Relaxed structures: amorphous Sb56As13Te31

A learned potential made each cell by melting and quenching, and DFT then relaxed it at 0 K.

A cell of the glass, with its volume free (As13Sb55Te31), relaxed in r2SCAN+rVV10:
99
Lattice="14.7455 0 0 0 14.7455 0 0 0 14.7455" pbc="T T T"
Sb 8.223 3.472 0.084
Sb 2.253 0.085 0.251
Te 1.503 8.669 0.281
As 11.107 0.198 0.392
Te 5.383 1.934 0.721
Te 14.074 2.768 0.818
Sb 14.174 12.306 0.997
Sb 2.29 2.841 1.142
Sb 4.698 8.608 1.321
Sb 8.813 9.519 1.4
As 7.496 5.647 1.527
Sb 12.335 6.602 1.477
As 7.7 13.275 1.509
As 12.53 9.264 1.764
Sb 11.371 12.656 1.773
Sb 3.341 6.146 2.018
Sb 11.168 2.266 2.133
Te 4.068 12.742 2.178
Sb 0.215 9.938 2.521
Te 0.353 14.315 2.782
Sb 6.025 0.054 2.936
Sb 9.846 7.304 3.025
Te 5.601 4.821 3.208
Te 6.527 9.368 3.335
Te 8.591 1.836 3.449
Te 13.987 5.356 3.427
Sb 9.695 11.483 4.021
Sb 1.563 7.095 4.211
Sb 11.582 9.28 4.338
Sb 12.568 1.052 4.485
Te 3.553 9.452 5.045
Sb 0.572 12.566 4.991
Te 0.374 2.373 5.082
Sb 10.444 4.267 5.197
Sb 7.344 6.878 5.261
As 10.952 13.459 5.342
Sb 3.486 12.44 5.462
Te 6.812 13.162 5.706
Te 3.681 0.763 5.822
Sb 2.785 4.97 5.78
Sb 8.984 0.574 6.015
Te 12.265 6.31 6.207
Te 6.539 3.006 6.341
Te 8.979 8.924 6.454
As 11.36 2.204 6.597
Sb 0.983 0.098 6.771
Sb 4.714 6.839 6.9
Te 0.203 8.058 7.216
Te 12.789 10.689 7.244
Sb 8.519 4.861 7.311
As 11.154 12.658 7.647
Sb 13.829 3.767 7.739
Sb 2.885 9.204 7.825
Sb 8.324 11.781 7.801
As 2.228 12.023 7.831
Sb 1.346 5.631 8.221
Sb 5.208 1.273 8.302
Sb 5.8 10.326 8.302
Sb 10.753 6.823 8.556
Te 13.045 14.661 8.678
Sb 5.7 5.138 8.979
Sb 7.495 8.183 9.229
Te 8.213 14.333 9.202
Te 3.393 3.308 9.336
Sb 0.622 1.903 9.516
Sb 3.737 13.38 9.543
Sb 14.516 12.276 9.589
Sb 9.481 3.039 10.024
Te 12.105 4.732 9.954
Sb 11.842 9.222 9.991
Te 9.198 10.161 10.519
Sb 0.917 9.371 10.928
Sb 5.39 11.465 10.889
Te 5.343 7.147 11.013
Sb 10.383 13.886 11.062
Te 6.911 2.019 11.236
Sb 1.518 13.852 11.301
Sb 8.813 5.462 11.569
Sb 14.414 6.738 11.568
Te 12.754 11.994 11.907
Sb 0.005 3.025 12.095
Te 10.941 1.686 12.156
Sb 3.538 9.712 12.216
Te 12.049 7.932 12.564
As 6.691 4.207 12.706
Te 2.849 5.932 12.867
Sb 2.756 3.09 12.994
As 8.844 12.837 13.077
As 14.532 10.39 13.174
Sb 4.761 0.171 13.331
Sb 2.035 11.928 13.401
Sb 14.401 0.638 13.626
Te 7.85 8.487 13.73
Te 10.466 4.96 13.788
Sb 10.628 11.121 14.218
Sb 0.345 6.143 14.321
As 8.699 0.033 14.571
As 6.059 6.803 14.598
Sb 5.769 12.408 14.635

A cell of the glass, with its volume free (As13Sb57Te31), relaxed in r2SCAN+rVV10:
101
Lattice="14.815 0 0 0 14.815 0 0 0 14.815" pbc="T T T"
Sb 10.121 6.496 0.102
Te 7.709 11.184 0.195
Te 5.432 7.003 0.286
As 0.6 11.076 0.344
Sb 1.476 1.311 0.39
Sb 9.948 13.804 0.788
Te 8.91 3.962 1.188
As 2.818 10.329 1.159
Te 6.491 0.488 1.473
Te 3.533 3.428 1.472
Te 13.018 5.488 1.454
Te 11.956 0.835 1.585
Sb 2.079 7.842 1.815
Te 2.521 13.883 2.056
Sb 9.479 8.288 2.233
Te 11.696 11.08 2.17
Sb 14.234 12.533 2.277
Sb 5.887 5.319 2.628
Sb 14.453 2.36 3.029
Sb 5.039 11.75 3.176
Sb 8.23 13.778 3.242
Sb 4.441 1.14 3.363
Sb 11.709 6.86 3.534
Sb 0.995 4.838 3.598
Te 0.037 8.438 3.744
Sb 10.009 4.504 3.833
Sb 8.062 6.635 4.082
Te 6.46 9.538 4.152
Te 6.733 2.922 4.346
As 10.364 11.711 4.409
As 9.781 0.853 4.477
Te 0.954 0.48 4.744
Sb 4.083 6.448 4.673
Sb 14.753 11.066 4.708
Sb 11.868 13.908 4.748
Sb 2.783 11.258 4.968
As 2.987 3.993 5.168
Te 5.564 13.766 5.215
Sb 12.655 2.796 5.389
Te 13.873 5.349 5.759
As 10.18 8.155 6.179
Sb 11.886 10.214 6.175
Te 2.937 8.99 6.736
Sb 6.429 1.603 6.818
Sb 6.077 6.437 6.765
Sb 2.966 13.44 6.815
Te 8.359 12.64 6.958
Sb 9.182 0.635 7.102
Sb 6.183 9.368 7.121
Sb 14.68 1.6 7.158
Sb 1.459 4.098 7.383
Te 9.984 4.021 7.47
Te 12.318 13.94 7.533
Sb 11.568 6.586 7.948
As 8.843 9.199 7.989
Te 13.932 8.493 8.309
Te 0.581 12.047 8.259
Sb 10.535 11.556 8.384
As 4.517 11.989 8.527
Te 3.777 6.372 8.583
Te 3.256 2.048 8.763
Sb 5.752 3.575 8.903
Sb 2.665 10.257 9.284
Sb 6.294 14.52 9.46
As 7.599 5.71 9.722
Te 13.547 4.523 9.782
Sb 11.026 3.116 10.003
Sb 9.625 7.62 10.034
Sb 1.056 14.354 9.966
Te 5.988 9.625 10.304
Sb 3.808 13.562 10.626
Sb 12.43 8.862 10.708
Sb 5.449 6.95 10.847
Te 13.188 11.791 10.934
Te 6.944 1.975 10.974
Te 7.834 12.684 10.963
Sb 1.353 6.962 11.232
Sb 1.787 2.56 11.432
Sb 10.371 14.575 11.484
As 3.837 4.269 11.999
As 10.515 4.788 12.043
Sb 13.435 6.335 11.988
Te 12.949 1.211 12.096
Sb 7.87 4.808 12.243
Sb 0.68 12.692 12.354
As 1.136 9.294 12.496
Sb 9.372 10.314 12.792
As 3.239 0.923 13.074
Sb 11.405 12.464 13.194
Sb 3.724 12.56 13.386
Sb 7.715 7.426 13.493
Sb 3.663 9.63 13.473
Sb 6.606 13.399 13.594
Sb 8.931 1.031 13.65
Sb 2.29 5.65 13.668
Sb 5.073 2.758 13.841
Te 0.147 3.768 13.783
Te 11.575 9.022 13.987
Sb 11.134 2.888 14.217
Sb 13.919 14.43 14.229
Sb 14.733 8.481 14.778

A cell of the glass, with its volume free (As13Sb55Te31), relaxed in r2SCAN+rVV10:
99
Lattice="14.8278 0 0 0 14.8278 0 0 0 14.8278" pbc="T T T"
Te 12.756 2.541 0.135
Te 6.207 13.671 0.141
Sb 12.557 10.366 0.162
Sb 0.643 1.727 0.276
Te 11.336 6.281 0.364
Sb 8.618 10.25 0.459
Sb 4.007 9.247 0.929
Sb 9.421 13.049 0.88
Sb 4.237 5.207 1.146
Te 1.47 4.556 1.159
Te 7.265 6.587 1.264
As 0.21 7.869 1.287
Te 2.686 13.378 1.263
As 0.1 10.328 1.395
Te 12.277 12.815 1.447
Sb 12.961 4.67 2.025
Sb 10.896 8.409 2.225
Te 8.345 1.531 2.496
Sb 6.598 9.619 2.45
Sb 2.45 7.581 2.785
Sb 6.005 12.491 2.805
Sb 11.176 1.359 3.047
Sb 4.142 0.878 3.151
Te 14.562 0.458 3.673
Sb 8.68 13.19 3.684
Te 8.836 7.189 3.796
Sb 1.283 12.762 3.787
Sb 1.835 2.363 3.998
As 11.234 3.861 3.979
Sb 4.887 3.896 4.061
Sb 7.843 3.866 4.081
Sb 12.738 7.388 4.251
Te 2.79 9.966 4.373
As 13.748 9.803 4.512
Te 5.348 6.771 4.601
Te 9.745 10.759 4.785
As 3.531 13.834 4.932
Sb 13.631 3.55 5.174
Sb 12.274 11.907 5.417
Te 10.705 0.326 5.706
Te 1.182 6.456 5.743
Te 5.347 11.769 5.94
Te 10.659 7.033 6.117
Sb 0.791 9.227 6.34
Sb 6.208 1.238 6.423
As 1.886 2.199 6.702
Sb 8.542 2.895 6.734
Sb 13.12 1.3 6.863
Sb 4.303 3.348 6.889
Te 6.642 9.278 6.905
Sb 4.161 7.69 6.954
Te 0.573 12.767 6.972
Sb 7.719 12.993 7.177
Sb 2.734 14.542 7.377
Te 13.966 5.22 7.47
Te 7.795 5.458 7.784
Sb 11.571 11.891 8.288
Te 11.933 3.211 8.727
Sb 10.612 9.191 8.7
Sb 5.167 5.662 8.885
Sb 13.476 8.53 8.941
Te 6.599 0.101 8.983
Te 2.895 10.214 9.077
Sb 7.353 10.932 9.218
Sb 10.062 0.323 9.418
Sb 14.137 11.348 9.533
Te 1.863 6.511 9.915
Sb 4.724 12.179 9.97
As 12.596 14.452 10.114
Sb 1.086 2.053 10.166
Te 6.394 7.949 10.351
Te 4.79 2.35 10.521
Sb 8.833 2.602 10.809
Sb 10.57 6.422 10.814
Sb 13.17 2.043 11.045
Sb 1.613 14.18 11.062
Te 8.937 13.224 11.191
Sb 3.793 8.703 11.342
Sb 10.014 10.208 11.465
Sb 13.03 7.648 11.642
Sb 0.296 5.594 12.033
As 7.386 5.083 12.246
Sb 12.634 11.204 12.167
Te 10.799 4.066 12.319
Sb 4.708 4.566 12.37
As 12.094 13.819 12.44
As 4.47 11.177 12.452
Sb 3.83 0.584 12.563
Sb 1.936 2.877 12.788
As 9.916 7.941 12.931
Te 8.291 1.2 13.16
Sb 6.977 11.621 13.21
Sb 7.261 7.557 13.27
Te 14.689 14.02 13.374
Sb 1.316 7.801 13.644
As 3.918 7.204 13.979
Sb 7.801 3.728 14.536
Sb 2.028 11.052 14.482
As 5.14 3.085 14.61

A cell of the glass, with its volume free (As13Sb57Te31), relaxed in r2SCAN+rVV10:
101
Lattice="14.8887 0 0 0 14.8887 0 0 0 14.8887" pbc="T T T"
Sb 9.199 8.094 0.217
Sb 7.587 4.991 0.43
Sb 1.195 6.396 0.627
Sb 0.678 2.792 0.727
Sb 14.302 10.116 0.857
Te 5.718 0.632 0.97
As 9.564 3.34 1.106
Sb 14.885 0.128 1.715
Sb 4.863 12.205 1.686
Sb 8.841 13.409 1.835
Sb 12.07 0.744 1.877
Te 12.71 7.931 1.855
Sb 11.651 12.738 1.851
Te 13.344 4.081 1.966
Sb 3.715 9.541 2.356
As 6.345 3.946 2.563
Te 6.231 8.094 2.555
Sb 4.345 5.677 2.925
Te 2.324 3.223 2.963
Te 0.842 11.098 3.131
Sb 8.29 0.964 3.252
Sb 9.429 10.021 3.505
Sb 10.367 4.125 3.581
Sb 2.812 13.833 3.586
Sb 4.713 1.149 3.688
As 6.282 12.364 4.044
Sb 10.322 7.319 4.12
As 0.761 0.684 4.236
As 7.813 4.258 4.516
Te 11.545 11.674 4.488
Te 10.851 1.319 4.618
Te 1.101 7.093 4.676
Sb 13.89 8.95 5.026
As 6.642 14.627 4.972
Sb 2.905 9.756 5.186
As 8.105 6.537 5.511
Sb 6.068 8.423 5.542
Te 13.807 14.027 5.475
Te 13.238 4.809 5.622
Sb 4.158 12.365 5.716
Sb 7.85 10.706 5.792
Sb 4.196 5.761 5.927
Sb 1.658 4.355 6.133
Sb 11.964 7.228 6.519
Sb 0.884 12.504 6.795
Te 3.096 1.779 6.879
Sb 5.984 3.839 7.182
Te 8.955 13.797 7.236
Sb 12.49 2.917 7.547
Te 9.728 3.432 7.492
Te 14.496 10.127 7.625
Te 9.858 9.587 7.706
Sb 3.316 8.542 8.029
Sb 0.546 1.385 8.057
Sb 11.12 12.152 8.061
Sb 7.922 5.833 8.153
Sb 4.919 14.28 8.181
Te 6.066 8.331 8.555
Sb 7.051 12.282 8.905
Sb 1.856 5.183 8.957
Te 14.281 6.722 9.177
As 0.612 13.779 9.162
Sb 9.011 1.229 9.472
As 11.556 0.285 9.735
Sb 4.505 3.629 9.665
As 2.91 13.158 9.79
Sb 13.247 4.236 10.072
As 0.817 3.016 10.179
Sb 2.689 10.394 10.236
Te 5.634 1.121 10.407
Sb 11.287 8.893 10.403
Sb 10.747 12.833 10.896
As 8.173 13.733 10.863
Te 6.524 4.877 11.225
Te 10.658 6.283 11.164
Te 13.955 11.81 11.231
Te 5.219 11.018 11.333
Sb 8.882 10.101 11.497
Te 3.409 7.203 11.7
Te 9.557 2.93 11.872
Sb 12.086 1.748 11.954
Sb 0.74 8.174 12.143
Sb 3.286 14.344 12.282
Te 0.643 0.562 12.494
Sb 7.76 7.69 12.612
Te 12.786 9.645 12.873
Te 14.762 5.629 13.112
Sb 6.783 13.653 13.148
Sb 6.387 2.964 13.467
Sb 5.481 9.209 13.539
Te 3.599 3.376 13.702
Sb 14.714 13.016 13.75
Te 2.505 12.041 13.783
Te 11.554 14.487 13.83
Sb 11.608 6.983 14.003
Sb 10.103 10.685 14.065
Sb 3.861 6.077 14.327
Sb 8.798 0.372 14.517
Sb 11.697 4.1 14.557
As 1.553 8.893 14.672
Sb 7.118 11.313 14.843

A cell of the glass, with its volume free (As13Sb55Te31), relaxed in r2SCAN+rVV10:
99
Lattice="14.7992 0 0 0 14.7992 0 0 0 14.7992" pbc="T T T"
As 12.148 1.522 0.077
Te 8.128 1.012 0.208
Sb 3.98 6.55 0.241
As 9.9 4.859 0.425
Te 8.128 11.42 0.503
As 5.417 4.292 0.699
As 4.477 10.34 0.882
Sb 10.238 13.298 0.985
Sb 0.494 8.051 1.154
Sb 5.694 12.686 1.531
Sb 5.977 8.172 1.62
Sb 4.354 2.079 1.86
Te 12.335 11.481 1.882
Sb 1.643 3.205 1.967
Sb 9.067 2.953 2.182
Sb 11.114 6.758 2.481
Te 13.389 4.701 2.592
Sb 2.328 6.171 2.626
Sb 7.088 5.059 2.654
As 0.748 10.129 2.755
Te 2.579 13.391 2.937
Sb 11.624 1.355 3.1
Sb 14.325 14.723 3.099
Te 9.092 8.904 3.202
Sb 3.287 10.52 3.57
Sb 9.906 13.952 3.759
As 12.725 8.226 4.096
Te 6.551 11.55 4.06
Sb 7.636 0.932 4.185
Te 4.271 7.636 4.154
Sb 11.182 10.422 4.298
Te 0.739 2.132 4.438
Te 5.644 3.528 4.423
Te 9.926 4.951 4.631
Sb 3.578 0.213 5.123
Sb 0.187 9.316 5.302
Te 13.919 13.085 5.346
Sb 11.526 2.794 5.643
Sb 7.421 7.168 5.761
Sb 6.06 13.668 5.889
Sb 1.567 6.816 5.987
Sb 11.894 7.162 6.41
Te 2.486 10.787 6.427
Sb 8.971 1.861 6.571
Te 14.072 5.083 6.603
Sb 5.749 9.461 6.59
Sb 9.983 14.008 7.085
As 9.383 8.345 7.168
Sb 12.764 14.793 7.283
Te 5.335 1.688 7.483
Te 8.208 10.654 7.481
Sb 2.028 14.08 7.477
Sb 5.574 5.817 7.604
Sb 3.197 3.54 7.879
Te 13.316 9.095 7.968
Te 0.944 1.789 8.287
Sb 2.008 8.369 8.424
Te 5.343 12.249 8.621
Te 10.316 4.847 8.842
Sb 4.879 8.177 9.056
Sb 13.372 12.659 9.313
Sb 13.11 5.518 9.433
Sb 4.138 14.654 9.391
Sb 9.142 7.308 9.622
Sb 6.776 4.391 9.821
Sb 10.365 14.773 9.824
Te 1.399 5.923 9.982
As 10.831 12.102 10.047
Te 7.673 0.507 10.483
Sb 1.224 11.277 10.501
Te 4.198 3.37 10.567
Sb 11.404 8.803 10.66
Te 13.024 3.074 10.874
Te 7.875 10.961 11.026
As 1.509 13.841 11.414
As 13.863 14.218 11.468
Sb 0.85 2.821 11.927
Sb 5.619 6.025 11.968
Te 3.111 9.436 12.038
Sb 0.277 7.171 12.24
As 14.26 10.414 12.338
Sb 12.147 6.676 12.467
As 10.927 12.291 12.501
Sb 7.834 13.343 12.632
Sb 9.251 4.205 12.754
Sb 9.869 9.787 12.926
Sb 10.157 1.427 13.035
Te 4.994 13.07 13.038
Sb 6.448 3.478 13.146
Sb 5.704 10.273 13.148
As 13.289 12.521 13.173
Te 7.487 7.512 13.648
Te 3.478 1.436 13.85
Te 1.076 4.977 13.818
Sb 1.862 13.878 14.094
Sb 1.477 10.32 14.231
Sb 0.103 1.41 14.446
Te 12.209 8.562 14.73
Sb 12.463 4.177 14.777

A cell of the glass, with its volume free (As13Sb57Te31), relaxed in r2SCAN+rVV10:
101
Lattice="14.8235 0 0 0 14.8235 0 0 0 14.8235" pbc="T T T"
Te 3.25 6.53 0.042
Sb 13.155 2.131 0.256
Sb 9.413 10.503 0.412
Te 5.22 0.107 0.452
As 8.683 13.083 0.543
As 13.813 4.692 0.64
Sb 11.773 6.452 0.619
Te 2.873 10.952 0.817
Te 1.61 2.05 1.026
Te 10.75 1.958 1.688
Te 6.776 5.321 1.824
Te 6.363 9.651 1.93
Sb 8.412 7.718 1.993
Te 14.623 8.27 2.034
Sb 13.837 10.968 2.204
Te 7.29 0.963 2.337
Sb 4.171 2.585 2.313
Sb 10.7 13.552 2.323
Sb 1.524 14.42 2.541
Sb 4.331 6.821 2.623
Sb 14.777 4.051 3.142
Te 11.279 10.808 3.349
Te 11.135 5.569 3.408
As 2.932 4.765 3.515
Sb 7.535 13.262 3.542
Te 4.738 12.667 3.556
Sb 2.211 8.967 3.719
Te 13.843 14.699 3.861
Sb 12.182 2.926 4.04
Sb 8.006 4.309 4.276
Sb 3.366 0.833 4.527
Te 0.842 11.479 4.467
As 8.996 8.055 4.638
Sb 14.049 6.583 4.656
Sb 7.414 10.238 4.801
As 5.797 2.984 5.009
As 1.336 2.373 5.469
As 7.338 6.522 5.614
Sb 4.817 9.345 5.678
As 1.626 7.329 5.78
Sb 4.201 4.984 5.868
Te 11.051 14.602 6.076
Sb 3.675 11.929 6.235
Te 12.311 8.671 6.295
Sb 8.149 13.938 6.424
Sb 0.492 0.019 6.455
Sb 11.677 11.911 6.678
Sb 9.721 3.34 6.803
Te 13.369 4.654 6.792
Sb 7.107 2.167 7.215
Sb 0.419 9.279 7.209
As 2.759 3.242 7.262
Sb 8.752 11.172 7.391
Te 5.369 13.759 7.581
Sb 8.689 5.858 7.873
Sb 13.03 1.493 8.1
Sb 4.415 7.853 8.169
Sb 1.077 4.935 8.511
Sb 12.15 6.858 8.457
Sb 14.012 12.061 8.471
Te 6.404 4.384 8.919
Te 2.832 10.092 8.922
Sb 6.406 11.248 9.147
Te 2.149 0.096 9.199
Sb 8.717 0.169 9.442
Te 6.912 8.396 9.443
Sb 10.425 2.485 9.537
Sb 14.692 7.814 9.612
Sb 4.432 1.853 9.655
Te 10.687 9.372 9.797
Sb 12.77 14.167 9.981
Sb 0.306 2.338 10.122
Sb 13.361 10.215 10.61
Te 2.859 5.688 10.855
Sb 10.241 13.025 11.004
Te 13.275 4.441 11.175
Sb 6.337 0.216 11.283
Sb 3.769 12.894 11.479
Sb 9.222 5.565 11.57
Sb 6.332 5.986 11.739
Sb 7.383 11.989 11.841
Te 1.217 11.548 11.916
As 14.024 0.46 12.004
Sb 3.165 3.092 11.976
As 4.595 9.479 12.233
Sb 10.32 8.168 12.315
Sb 11.964 2.109 12.45
Te 7.734 2.224 12.696
As 8.18 9.633 12.952
Sb 0.44 5.315 13.097
Te 13.593 7.592 13.084
As 5.155 11.593 13.369
Te 2.849 14.814 13.437
Sb 2.267 9.129 13.54
Sb 10.175 14.531 13.473
Sb 5.546 3.818 13.564
Sb 6.131 8.003 13.843
Te 12.009 10.766 14.029
Te 9.799 4.695 14.192
Sb 1.02 12.872 14.6
Sb 12.516 13.466 14.744
